Relaxed structures from a DFT study of one Bi atom on free-standing monolayer 1T-PtS2 with two S vacancies, one in each face and as close as they can be

They can include metastable forms and reference structures, such as a clean host or a free molecule. Learned potentials proposed many of the starting structures, and made any amorphous part.

A slab (BiPt16S30, net moment 1 μB), relaxed in r2SCAN+rVV10:
47
Lattice="14.0943 0 0 -7.0471 12.206 0 0 0 16" pbc="T T F"
S 7.932 2.54 6.425
S 11.425 2.506 6.393
S 4.464 2.58 6.4
S -0.875 5.58 6.39
S 2.644 5.593 6.423
S 6.163 5.603 6.425
S 9.686 5.595 6.404
S 7.881 8.644 6.393
S -2.654 8.662 6.39
S 0.895 8.656 6.389
S -0.883 11.703 6.423
S 0.827 2.457 6.524
S 4.445 8.711 6.453
S -4.507 11.697 6.524
S 2.718 11.703 6.453
Pt 11.456 4.557 7.639
Pt -0.881 7.631 7.623
Pt 9.672 7.646 7.638
Pt 2.635 1.523 7.708
Pt 6.168 1.531 7.673
Pt 9.695 1.523 7.692
Pt 0.871 4.569 7.666
Pt 4.408 4.58 7.674
Pt 7.931 4.581 7.663
Pt 6.164 7.638 7.693
Pt 2.657 7.65 7.652
Pt -2.657 10.679 7.665
Pt 0.905 10.685 7.652
Pt 4.455 10.711 7.772
Pt 13.194 1.51 7.859
Pt 7.903 10.675 7.858
S 4.41 0.498 8.935
S 7.924 0.5 8.926
S -0.894 3.624 8.937
S 2.634 3.574 8.935
S 6.173 3.566 8.924
S 9.696 3.569 8.91
S -2.637 6.617 8.878
S 0.873 6.628 8.886
S 4.393 6.616 8.926
S 7.937 6.616 8.91
S -4.357 9.623 8.937
S -0.873 9.652 8.886
S 2.619 9.652 8.912
S 11.426 0.507 8.994
S 6.151 9.645 8.994
Bi 0.873 0.506 9.611

A slab (BiPt16S30, net moment 1 μB), relaxed in r2SCAN+rVV10:
47
Lattice="14.0943 0 0 -7.0471 12.206 0 0 0 16" pbc="T T F"
S 1.098 2.663 6.409
S 7.914 8.543 6.5
S -2.624 8.608 6.546
S -4.413 11.692 6.492
S 7.978 2.496 6.644
S 11.339 2.516 6.567
S 4.523 2.565 6.551
S 9.72 5.53 6.608
S -0.859 5.561 6.603
S 2.701 5.561 6.558
S 6.211 5.552 6.594
S 0.898 8.617 6.591
S 4.466 8.674 6.609
S -0.854 11.666 6.595
S 2.688 11.635 6.693
Bi 13.442 0.939 7.239
Pt 2.685 1.485 7.721
Pt -6.144 10.688 7.723
Pt 4.44 4.538 7.843
Pt 0.93 4.568 7.829
Pt -0.871 7.602 7.831
Pt 2.675 7.604 7.822
Pt 6.207 7.612 7.839
Pt 9.692 7.611 7.798
Pt -2.657 10.651 7.783
Pt 9.695 1.448 7.947
Pt 6.183 1.49 7.855
Pt -2.592 4.542 7.884
Pt 7.964 4.538 7.871
Pt 0.884 10.632 7.876
Pt 4.425 10.601 7.961
S 4.341 0.47 9.029
S -4.446 9.689 8.986
S 7.902 0.454 9.143
S 2.666 3.481 9.057
S 6.19 3.524 9.111
S 9.729 3.525 9.145
S -2.652 6.612 9.068
S 0.909 6.584 9.075
S 4.433 6.591 9.08
S 7.962 6.593 9.084
S -0.92 9.629 9.08
S 6.275 9.677 9.062
S 2.539 9.551 9.174
S -0.777 3.902 9.337
S 11.172 0.203 9.454
Pt 12.788 1.754 9.591
